Relaxed structures from a DFT study of HexSH adsorbed on bare TiN(100)

They can include metastable forms and reference structures, such as a clean host or a free molecule. Learned potentials proposed many of the starting structures, and made any amorphous part.

A slab (C6H14N52STi52), relaxed in r2SCAN+rVV10 with the first 52 atoms held:
125
Lattice="10.77 0 0 0 10.77 0 0 0 30" pbc="T T F"
N 0 0 5
Ti 2.071 0.414 5
N 4.142 0.828 5
Ti 6.213 1.243 5
N 8.285 1.657 5
Ti 10.356 2.071 5
N 1.657 2.485 5
Ti 3.728 2.9 5
N 5.799 3.314 5
Ti 7.87 3.728 5
N 9.941 4.142 5
Ti 1.243 4.557 5
N 3.314 4.971 5
Ti 5.385 5.385 5
N 7.456 5.799 5
Ti 9.527 6.213 5
N 0.828 6.628 5
Ti 2.9 7.042 5
N 4.971 7.456 5
Ti 7.042 7.87 5
N 9.113 8.285 5
Ti 0.414 8.699 5
N 2.485 9.113 5
Ti 4.557 9.527 5
N 6.628 9.941 5
Ti 8.699 10.356 5
Ti 0 0 7.112
N 2.071 0.414 7.112
Ti 4.142 0.828 7.112
N 6.213 1.243 7.112
Ti 8.285 1.657 7.112
N 10.356 2.071 7.112
Ti 1.657 2.485 7.112
N 3.728 2.9 7.112
Ti 5.799 3.314 7.112
N 7.87 3.728 7.112
Ti 9.941 4.142 7.112
N 1.243 4.557 7.112
Ti 3.314 4.971 7.112
N 5.385 5.385 7.112
Ti 7.456 5.799 7.112
N 9.527 6.213 7.112
Ti 0.828 6.628 7.112
N 2.9 7.042 7.112
Ti 4.971 7.456 7.112
N 7.042 7.87 7.112
Ti 9.113 8.285 7.112
N 0.414 8.699 7.112
Ti 2.485 9.113 7.112
N 4.557 9.527 7.112
Ti 6.628 9.941 7.112
N 8.699 10.356 7.112
N 0.002 0 9.241
Ti 2.088 0.416 9.232
N 4.142 0.828 9.237
Ti 6.197 1.239 9.233
N 8.281 1.655 9.24
Ti 10.357 2.07 9.218
N 1.658 2.485 9.238
Ti 3.731 2.885 9.232
N 5.799 3.312 9.235
Ti 7.87 3.726 9.222
N 9.941 4.141 9.238
Ti 1.243 4.557 9.221
N 3.314 4.968 9.236
Ti 5.385 5.383 9.22
N 7.455 5.798 9.237
Ti 9.527 6.213 9.22
N 0.83 6.628 9.238
Ti 2.901 7.045 9.221
N 4.97 7.459 9.237
Ti 7.04 7.87 9.222
N 9.113 8.285 9.238
Ti 0.414 8.699 9.22
N 2.486 9.114 9.24
Ti 4.555 9.543 9.236
N 6.626 9.941 9.241
Ti 8.694 10.355 9.219
Ti 10.766 -0.001 11.229
Ti 8.285 1.655 11.229
Ti 1.649 2.486 11.224
Ti 5.801 3.318 11.225
Ti 9.939 4.141 11.23
Ti 3.314 4.974 11.224
Ti 7.457 5.799 11.226
Ti 0.828 6.625 11.23
Ti 4.97 7.455 11.231
Ti 9.116 8.284 11.228
Ti 2.481 9.107 11.228
Ti 6.632 9.938 11.233
Ti 4.148 0.83 11.305
N 2.058 0.412 11.38
N 6.227 1.244 11.377
N 10.354 2.071 11.384
N 3.725 2.911 11.371
N 7.871 3.729 11.386
N 1.241 4.556 11.387
N 5.385 5.384 11.374
N 9.527 6.213 11.385
N 2.897 7.04 11.385
N 7.043 7.866 11.377
N 0.413 8.697 11.385
N 4.559 9.515 11.387
N 8.7 10.353 11.386
H 5.492 3.214 13.742
H 4.739 7.404 13.806
H 2.939 2.813 13.883
H 3.857 5.077 13.89
S 4.191 0.768 13.998
H 6.347 5.526 14.008
H 7.199 7.949 14.104
H 3.003 0.158 14.173
C 3.675 2.421 14.588
C 4.88 3.346 14.647
C 4.473 4.808 14.761
C 5.661 5.756 14.834
C 5.269 7.225 14.756
H 6.157 9.209 14.77
C 6.458 8.164 14.879
H 5.531 3.061 15.481
H 4.529 7.45 15.534
H 3.217 2.31 15.571
H 3.828 4.948 15.637
H 6.222 5.576 15.759
H 6.941 8.053 15.853

A slab (C6H14N52STi52), relaxed in r2SCAN+rVV10 with the first 52 atoms held:
125
Lattice="10.77 0 0 0 10.77 0 0 0 30" pbc="T T F"
N 0 0 5
Ti 2.071 0.414 5
N 4.142 0.828 5
Ti 6.213 1.243 5
N 8.285 1.657 5
Ti 10.356 2.071 5
N 1.657 2.485 5
Ti 3.728 2.9 5
N 5.799 3.314 5
Ti 7.87 3.728 5
N 9.941 4.142 5
Ti 1.243 4.557 5
N 3.314 4.971 5
Ti 5.385 5.385 5
N 7.456 5.799 5
Ti 9.527 6.213 5
N 0.828 6.628 5
Ti 2.9 7.042 5
N 4.971 7.456 5
Ti 7.042 7.87 5
N 9.113 8.285 5
Ti 0.414 8.699 5
N 2.485 9.113 5
Ti 4.557 9.527 5
N 6.628 9.941 5
Ti 8.699 10.356 5
Ti 0 0 7.112
N 2.071 0.414 7.112
Ti 4.142 0.828 7.112
N 6.213 1.243 7.112
Ti 8.285 1.657 7.112
N 10.356 2.071 7.112
Ti 1.657 2.485 7.112
N 3.728 2.9 7.112
Ti 5.799 3.314 7.112
N 7.87 3.728 7.112
Ti 9.941 4.142 7.112
N 1.243 4.557 7.112
Ti 3.314 4.971 7.112
N 5.385 5.385 7.112
Ti 7.456 5.799 7.112
N 9.527 6.213 7.112
Ti 0.828 6.628 7.112
N 2.9 7.042 7.112
Ti 4.971 7.456 7.112
N 7.042 7.87 7.112
Ti 9.113 8.285 7.112
N 0.414 8.699 7.112
Ti 2.485 9.113 7.112
N 4.557 9.527 7.112
Ti 6.628 9.941 7.112
N 8.699 10.356 7.112
Ti 2.072 0.413 9.221
N 4.143 0.828 9.238
Ti 6.214 1.244 9.221
N 8.285 1.654 9.238
Ti 10.356 2.069 9.218
N 1.656 2.485 9.238
Ti 3.728 2.9 9.22
N 5.8 3.314 9.238
Ti 7.871 3.733 9.221
N 9.941 4.146 9.237
Ti 1.242 4.557 9.222
N 3.314 4.972 9.239
Ti 5.386 5.386 9.223
N 7.456 5.801 9.234
Ti 9.524 6.23 9.235
N 0.827 6.628 9.24
Ti 2.896 7.042 9.218
N 4.973 7.457 9.239
Ti 7.058 7.872 9.233
N 9.113 8.285 9.236
Ti 0.397 8.695 9.233
N 2.482 9.112 9.24
Ti 4.559 9.528 9.218
N 6.629 9.941 9.241
Ti 8.702 10.339 9.232
N 0 10.768 9.239
Ti 0.004 0.005 11.227
Ti 4.141 0.828 11.229
Ti 8.286 1.659 11.225
Ti 1.658 2.487 11.228
Ti 5.798 3.311 11.228
Ti 9.943 4.14 11.226
Ti 3.315 4.971 11.23
Ti 7.453 5.796 11.228
Ti 0.834 6.626 11.231
Ti 4.968 7.458 11.227
Ti 2.487 9.112 11.229
Ti 6.623 9.946 11.229
Ti 9.109 8.279 11.306
N 2.072 0.416 11.385
N 6.212 1.244 11.386
N 10.358 2.07 11.378
N 3.729 2.9 11.384
N 7.871 3.727 11.38
N 1.245 4.554 11.386
N 5.382 5.384 11.385
N 9.531 6.2 11.377
N 2.9 7.041 11.384
N 7.028 7.869 11.379
N 0.428 8.702 11.376
N 4.556 9.529 11.387
N 8.695 10.368 11.377
H 7.215 5.99 13.633
H 8.817 1.261 13.981
H 10.368 3.251 13.998
H 7.916 3.63 14.008
S 9.304 8.293 13.963
H 9.581 5.565 14.147
H 9.065 9.602 14.162
H 6.933 8.242 14.388
C 7.594 6.202 14.643
H 10.362 0.904 14.755
C 9.453 1.504 14.842
C 7.783 7.702 14.807
C 9.765 2.992 14.88
C 8.514 3.859 14.899
C 8.826 5.351 14.914
H 6.778 5.902 15.311
H 8.918 1.185 15.741
H 10.391 3.22 15.75
H 7.894 3.601 15.767
H 9.274 5.635 15.874
H 7.891 7.959 15.862

A slab (C6H14N52STi52), relaxed in r2SCAN+rVV10 with the first 52 atoms held:
125
Lattice="10.77 0 0 0 10.77 0 0 0 30" pbc="T T F"
N 0 0 5
Ti 2.071 0.414 5
N 4.142 0.828 5
Ti 6.213 1.243 5
N 8.285 1.657 5
Ti 10.356 2.071 5
N 1.657 2.485 5
Ti 3.728 2.9 5
N 5.799 3.314 5
Ti 7.87 3.728 5
N 9.941 4.142 5
Ti 1.243 4.557 5
N 3.314 4.971 5
Ti 5.385 5.385 5
N 7.456 5.799 5
Ti 9.527 6.213 5
N 0.828 6.628 5
Ti 2.9 7.042 5
N 4.971 7.456 5
Ti 7.042 7.87 5
N 9.113 8.285 5
Ti 0.414 8.699 5
N 2.485 9.113 5
Ti 4.557 9.527 5
N 6.628 9.941 5
Ti 8.699 10.356 5
Ti 0 0 7.112
N 2.071 0.414 7.112
Ti 4.142 0.828 7.112
N 6.213 1.243 7.112
Ti 8.285 1.657 7.112
N 10.356 2.071 7.112
Ti 1.657 2.485 7.112
N 3.728 2.9 7.112
Ti 5.799 3.314 7.112
N 7.87 3.728 7.112
Ti 9.941 4.142 7.112
N 1.243 4.557 7.112
Ti 3.314 4.971 7.112
N 5.385 5.385 7.112
Ti 7.456 5.799 7.112
N 9.527 6.213 7.112
Ti 0.828 6.628 7.112
N 2.9 7.042 7.112
Ti 4.971 7.456 7.112
N 7.042 7.87 7.112
Ti 9.113 8.285 7.112
N 0.414 8.699 7.112
Ti 2.485 9.113 7.112
N 4.557 9.527 7.112
Ti 6.628 9.941 7.112
N 8.699 10.356 7.112
N 0.001 0.001 9.238
Ti 2.071 0.417 9.218
N 4.141 0.831 9.24
Ti 6.213 1.244 9.223
N 8.284 1.658 9.238
Ti 10.355 2.072 9.221
N 1.657 2.487 9.241
Ti 3.726 2.916 9.233
N 5.797 3.314 9.234
Ti 7.866 3.729 9.221
N 9.944 4.143 9.238
Ti 1.26 4.559 9.232
N 3.314 4.971 9.236
Ti 5.368 5.382 9.235
N 7.453 5.799 9.237
Ti 9.53 6.214 9.218
N 0.831 6.628 9.239
Ti 2.904 7.026 9.232
N 4.971 7.455 9.24
Ti 7.042 7.87 9.222
N 9.113 8.284 9.238
Ti 0.415 8.7 9.221
N 2.487 9.111 9.24
Ti 4.557 9.525 9.218
N 6.627 9.942 9.239
Ti 8.699 10.356 9.22
Ti 0.001 -0.001 11.229
Ti 4.141 0.826 11.227
Ti 8.287 1.657 11.228
Ti 1.653 2.482 11.23
Ti 5.803 3.311 11.227
Ti 9.941 4.144 11.225
Ti 7.459 5.801 11.225
Ti 0.823 6.632 11.226
Ti 4.973 7.463 11.231
Ti 9.112 8.286 11.227
Ti 2.487 9.115 11.229
Ti 6.627 9.944 11.23
Ti 3.319 4.968 11.305
N 2.07 0.414 11.387
N 6.215 1.24 11.385
N 10.354 2.07 11.386
N 3.73 2.887 11.381
N 7.872 3.729 11.38
N 1.231 4.554 11.378
N 5.399 5.39 11.375
N 9.529 6.216 11.376
N 2.897 7.057 11.375
N 7.045 7.873 11.387
N 0.413 8.7 11.386
N 4.558 9.529 11.384
N 8.699 10.357 11.384
H 5.663 3.163 13.643
H 8.009 3.875 14.002
H 10.371 4.747 13.96
S 3.33 5.204 13.958
H 8.394 6.321 13.953
H 6.068 5.533 14.133
H 2.027 4.962 14.195
H 3.422 2.844 14.429
C 5.452 3.544 14.653
H 10.748 6.312 14.682
C 3.951 3.711 14.827
C 10.141 5.411 14.803
C 8.655 5.734 14.844
C 7.787 4.484 14.888
C 6.293 4.788 14.907
H 5.771 2.736 15.322
H 10.462 4.901 15.715
H 8.435 6.375 15.706
H 8.051 3.875 15.761
H 3.701 3.835 15.882
H 6.009 5.245 15.863

A slab (C6H14N52STi52), relaxed in r2SCAN+rVV10 with the first 52 atoms held:
125
Lattice="10.77 0 0 0 10.77 0 0 0 30" pbc="T T F"
N 0 0 5
Ti 2.071 0.414 5
N 4.142 0.828 5
Ti 6.213 1.243 5
N 8.285 1.657 5
Ti 10.356 2.071 5
N 1.657 2.485 5
Ti 3.728 2.9 5
N 5.799 3.314 5
Ti 7.87 3.728 5
N 9.941 4.142 5
Ti 1.243 4.557 5
N 3.314 4.971 5
Ti 5.385 5.385 5
N 7.456 5.799 5
Ti 9.527 6.213 5
N 0.828 6.628 5
Ti 2.9 7.042 5
N 4.971 7.456 5
Ti 7.042 7.87 5
N 9.113 8.285 5
Ti 0.414 8.699 5
N 2.485 9.113 5
Ti 4.557 9.527 5
N 6.628 9.941 5
Ti 8.699 10.356 5
Ti 0 0 7.112
N 2.071 0.414 7.112
Ti 4.142 0.828 7.112
N 6.213 1.243 7.112
Ti 8.285 1.657 7.112
N 10.356 2.071 7.112
Ti 1.657 2.485 7.112
N 3.728 2.9 7.112
Ti 5.799 3.314 7.112
N 7.87 3.728 7.112
Ti 9.941 4.142 7.112
N 1.243 4.557 7.112
Ti 3.314 4.971 7.112
N 5.385 5.385 7.112
Ti 7.456 5.799 7.112
N 9.527 6.213 7.112
Ti 0.828 6.628 7.112
N 2.9 7.042 7.112
Ti 4.971 7.456 7.112
N 7.042 7.87 7.112
Ti 9.113 8.285 7.112
N 0.414 8.699 7.112
Ti 2.485 9.113 7.112
N 4.557 9.527 7.112
Ti 6.628 9.941 7.112
N 8.699 10.356 7.112
Ti 2.072 0.413 9.221
N 4.143 0.828 9.238
Ti 6.214 1.244 9.22
N 8.285 1.654 9.238
Ti 10.356 2.068 9.218
N 1.656 2.485 9.238
Ti 3.728 2.9 9.22
N 5.8 3.314 9.238
Ti 7.87 3.733 9.221
N 9.941 4.145 9.237
Ti 1.242 4.557 9.222
N 3.314 4.972 9.239
Ti 5.386 5.386 9.223
N 7.456 5.801 9.234
Ti 9.524 6.23 9.235
N 0.827 6.628 9.24
Ti 2.896 7.042 9.218
N 4.973 7.457 9.239
Ti 7.058 7.872 9.233
N 9.113 8.285 9.236
Ti 0.397 8.695 9.233
N 2.482 9.112 9.24
Ti 4.559 9.528 9.218
N 6.629 9.941 9.241
Ti 8.702 10.339 9.233
N 0 10.768 9.24
Ti 0.004 0.005 11.228
Ti 4.141 0.827 11.229
Ti 8.285 1.658 11.225
Ti 1.658 2.486 11.228
Ti 5.798 3.311 11.228
Ti 9.943 4.14 11.225
Ti 3.315 4.971 11.23
Ti 7.453 5.796 11.227
Ti 0.835 6.625 11.231
Ti 4.968 7.457 11.227
Ti 2.487 9.112 11.229
Ti 6.624 9.946 11.23
Ti 9.109 8.279 11.306
N 2.072 0.415 11.385
N 6.212 1.244 11.386
N 10.357 2.07 11.378
N 3.728 2.899 11.384
N 7.871 3.727 11.379
N 1.244 4.554 11.386
N 5.382 5.384 11.385
N 9.532 6.199 11.375
N 2.9 7.041 11.384
N 7.028 7.868 11.38
N 0.428 8.701 11.376
N 4.556 9.528 11.387
N 8.695 10.368 11.379
H 7.267 5.906 13.619
H 8.978 1.193 13.978
H 10.476 3.21 14.028
H 8.016 3.554 13.988
S 9.312 8.254 13.961
H 9.638 5.518 14.137
H 9.068 9.555 14.203
H 6.942 8.154 14.383
C 7.641 6.125 14.63
H 10.493 0.866 14.82
C 7.803 7.628 14.799
C 9.572 1.453 14.862
C 9.861 2.946 14.898
C 8.596 3.795 14.889
C 8.885 5.292 14.903
H 6.827 5.811 15.294
H 9.007 1.135 15.744
H 7.964 3.532 15.746
H 10.463 3.188 15.781
H 9.326 5.583 15.864
H 7.906 7.882 15.856

A slab (C6H14N52STi52), relaxed in rev-vdW-DF2 with the first 52 atoms held:
125
Lattice="10.7851 0 0 0 10.7851 0 0 0 30.042" pbc="T T F"
N 0 0 5.007
Ti 2.074 0.415 5.007
N 4.148 0.829 5.007
Ti 6.222 1.245 5.007
N 8.297 1.659 5.007
Ti 10.37 2.074 5.007
N 1.659 2.489 5.007
Ti 3.733 2.904 5.007
N 5.807 3.319 5.007
Ti 7.881 3.733 5.007
N 9.955 4.148 5.007
Ti 1.245 4.563 5.007
N 3.319 4.978 5.007
Ti 5.393 5.393 5.007
N 7.466 5.807 5.007
Ti 9.54 6.222 5.007
N 0.829 6.637 5.007
Ti 2.904 7.052 5.007
N 4.978 7.466 5.007
Ti 7.052 7.881 5.007
N 9.126 8.297 5.007
Ti 0.415 8.711 5.007
N 2.489 9.126 5.007
Ti 4.563 9.54 5.007
N 6.637 9.955 5.007
Ti 8.711 10.37 5.007
Ti 0 0 7.122
N 2.074 0.415 7.122
Ti 4.148 0.829 7.122
N 6.222 1.245 7.122
Ti 8.297 1.659 7.122
N 10.37 2.074 7.122
Ti 1.659 2.489 7.122
N 3.733 2.904 7.122
Ti 5.807 3.319 7.122
N 7.881 3.733 7.122
Ti 9.955 4.148 7.122
N 1.245 4.563 7.122
Ti 3.319 4.978 7.122
N 5.393 5.393 7.122
Ti 7.466 5.807 7.122
N 9.54 6.222 7.122
Ti 0.829 6.637 7.122
N 2.904 7.052 7.122
Ti 4.978 7.466 7.122
N 7.052 7.881 7.122
Ti 9.126 8.297 7.122
N 0.415 8.711 7.122
Ti 2.489 9.126 7.122
N 4.563 9.54 7.122
Ti 6.637 9.955 7.122
N 8.711 10.37 7.122
Ti 2.091 0.417 9.241
N 4.147 0.83 9.248
Ti 6.206 1.241 9.243
Ti 10.371 2.074 9.227
Ti 3.736 2.889 9.241
N 5.807 3.317 9.248
Ti 7.881 3.732 9.231
Ti 1.244 4.564 9.23
N 3.319 4.975 9.249
Ti 5.392 5.391 9.229
Ti 9.54 6.222 9.229
Ti 2.905 7.055 9.23
Ti 7.05 7.881 9.232
Ti 0.414 8.711 9.23
Ti 4.561 9.557 9.245
Ti 8.707 10.37 9.228
N 0.002 0.001 9.255
N 8.293 1.658 9.253
N 1.66 2.488 9.251
N 9.955 4.147 9.252
N 7.466 5.807 9.25
N 0.83 6.637 9.252
N 4.977 7.47 9.251
N 9.126 8.297 9.252
N 2.489 9.127 9.254
N 6.635 9.955 9.253
Ti 10.782 0 11.245
Ti 8.297 1.658 11.244
Ti 1.651 2.49 11.239
Ti 5.81 3.323 11.239
Ti 9.953 4.147 11.245
Ti 3.318 4.981 11.238
Ti 7.467 5.808 11.241
Ti 0.829 6.634 11.245
Ti 4.976 7.467 11.244
Ti 9.129 8.296 11.243
Ti 2.484 9.12 11.243
Ti 6.642 9.952 11.246
Ti 4.153 0.832 11.316
N 2.063 0.413 11.396
N 6.235 1.247 11.391
N 10.369 2.075 11.398
N 3.73 2.915 11.386
N 7.882 3.735 11.4
N 1.243 4.563 11.401
N 5.392 5.393 11.392
N 9.54 6.222 11.399
N 2.901 7.051 11.4
N 7.053 7.879 11.395
N 0.413 8.709 11.398
N 4.565 9.529 11.402
N 8.712 10.368 11.399
H 5.523 3.238 13.77
H 2.958 2.822 13.919
H 4.747 7.446 13.916
S 4.222 0.765 14.011
H 3.874 5.099 13.957
H 6.376 5.563 14.069
H 3.029 0.147 14.21
H 7.199 8.03 14.19
C 3.706 2.423 14.622
C 4.912 3.353 14.688
C 4.501 4.818 14.827
C 5.689 5.774 14.91
C 5.286 7.247 14.866
C 6.471 8.198 15.001
H 6.151 9.25 14.953
H 5.574 3.055 15.519
H 3.247 2.299 15.612
H 3.855 4.944 15.716
H 4.545 7.451 15.661
H 6.261 5.575 15.835
H 6.99 8.047 15.96

A slab (C6H14N52STi52), relaxed in vdW-DF2 with the first 52 atoms held:
125
Lattice="11.0371 0 0 0 11.0371 0 0 0 30.744" pbc="T T F"
N 0 0 5.124
Ti 2.122 0.424 5.124
N 4.245 0.849 5.124
Ti 6.367 1.274 5.124
N 8.491 1.698 5.124
Ti 10.613 2.122 5.124
N 1.698 2.547 5.124
Ti 3.821 2.972 5.124
N 5.943 3.396 5.124
Ti 8.065 3.821 5.124
N 10.188 4.245 5.124
Ti 1.274 4.67 5.124
N 3.396 5.094 5.124
Ti 5.519 5.519 5.124
N 7.641 5.943 5.124
Ti 9.763 6.367 5.124
N 0.849 6.792 5.124
Ti 2.972 7.217 5.124
N 5.094 7.641 5.124
Ti 7.217 8.065 5.124
N 9.339 8.491 5.124
Ti 0.424 8.915 5.124
N 2.547 9.339 5.124
Ti 4.67 9.763 5.124
N 6.792 10.188 5.124
Ti 8.915 10.613 5.124
Ti 0 0 7.288
N 2.122 0.424 7.288
Ti 4.245 0.849 7.288
N 6.367 1.274 7.288
Ti 8.491 1.698 7.288
N 10.613 2.122 7.288
Ti 1.698 2.547 7.288
N 3.821 2.972 7.288
Ti 5.943 3.396 7.288
N 8.065 3.821 7.288
Ti 10.188 4.245 7.288
N 1.274 4.67 7.288
Ti 3.396 5.094 7.288
N 5.519 5.519 7.288
Ti 7.641 5.943 7.288
N 9.763 6.367 7.288
Ti 0.849 6.792 7.288
N 2.972 7.217 7.288
Ti 5.094 7.641 7.288
N 7.217 8.065 7.288
Ti 9.339 8.491 7.288
N 0.424 8.915 7.288
Ti 2.547 9.339 7.288
N 4.67 9.763 7.288
Ti 6.792 10.188 7.288
N 8.915 10.613 7.288
Ti 10.615 2.122 9.444
Ti 8.067 3.819 9.448
Ti 1.273 4.67 9.447
Ti 5.519 5.516 9.447
Ti 9.764 6.367 9.447
Ti 2.972 7.221 9.446
Ti 7.215 8.065 9.45
Ti 0.424 8.915 9.447
Ti 8.911 10.612 9.445
N 0.003 0.001 9.483
Ti 2.144 0.427 9.463
N 4.245 0.849 9.476
Ti 6.348 1.269 9.464
N 8.488 1.696 9.481
N 1.699 2.546 9.479
Ti 3.824 2.952 9.464
N 5.943 3.394 9.474
N 10.188 4.244 9.479
N 3.396 5.092 9.476
N 7.641 5.943 9.476
N 0.85 6.792 9.479
N 5.093 7.644 9.477
N 9.339 8.491 9.479
N 2.547 9.341 9.481
Ti 4.667 9.784 9.466
N 6.791 10.188 9.479
Ti 11.035 0.001 11.516
Ti 8.492 1.696 11.514
Ti 1.688 2.55 11.509
Ti 5.95 3.404 11.506
Ti 10.185 4.244 11.515
Ti 3.395 5.097 11.505
Ti 7.643 5.946 11.51
Ti 0.849 6.788 11.515
Ti 5.092 7.642 11.511
Ti 9.345 8.491 11.514
Ti 2.539 9.331 11.514
Ti 6.802 10.182 11.514
Ti 4.251 0.849 11.595
N 6.382 1.276 11.646
N 3.818 2.984 11.647
N 2.111 0.422 11.655
N 10.612 2.123 11.653
N 8.067 3.823 11.654
N 1.273 4.669 11.655
N 5.519 5.519 11.65
N 9.764 6.367 11.653
N 2.97 7.215 11.655
N 7.218 8.063 11.652
N 0.423 8.912 11.653
N 4.673 9.75 11.657
N 8.917 10.611 11.654
H 5.686 3.298 14.174
S 4.382 0.766 14.412
H 3.131 2.852 14.38
H 4.909 7.521 14.416
H 4.044 5.155 14.454
H 6.553 5.644 14.497
H 7.355 8.144 14.613
H 3.198 0.158 14.656
C 3.889 2.455 15.055
C 5.109 3.389 15.105
C 4.695 4.865 15.29
C 5.47 7.318 15.34
C 5.892 5.835 15.353
C 6.66 8.291 15.444
H 6.323 9.331 15.419
H 5.785 3.077 15.909
H 3.458 2.321 16.047
H 4.091 4.967 16.2
H 4.768 7.505 16.162
H 6.484 5.63 16.254
H 7.21 8.137 16.378
